Relaxed crystal structures

NbO(AsO4) (P4/n), relaxed in r2SCAN0:
{"group": "P4/n", "origin": 2, "cell": {"a": 6.534, "c": 4.069}, "sites": [["Nb", "2c", 0.25, 0.25, 0.2948], ["As", "2a", 0.25, 0.75, 0], ["O", "2c", 0.25, 0.25, 0.7234], ["O", "8g", 0.0461, 0.7013, 0.7698]]}

NbO(AsO4) (P21/c), relaxed in r2SCAN:
{"group": "P2_1/c", "cell": {"a": 13.455, "b": 5.37, "c": 13.416, "beta": 119.82}, "sites": [["Nb", "4e", 0.0588, 0.2299, 0.199], ["Nb", "4e", 0.4385, 0.7578, 0.1406], ["As", "4e", 0.1513, 0.7177, 0.0889], ["As", "4e", 0.3463, 0.2665, 0.938], ["O", "4e", 0.9954, 0.0318, 0.2693], ["O", "4e", 0.1229, 0.9252, 0.1641], ["O", "4e", 0.1155, 0.4289, 0.1049], ["O", "4e", 0.207, 0.2688, 0.3394], ["O", "4e", 0.9128, 0.193, 0.0492], ["O", "4e", 0.4973, 0.456, 0.2255], ["O", "4e", 0.3711, 0.5576, 0.9878], ["O", "4e", 0.3735, 0.0614, 0.0421], ["O", "4e", 0.2936, 0.7184, 0.1399], ["O", "4e", 0.5788, 0.8028, 0.1278]]}
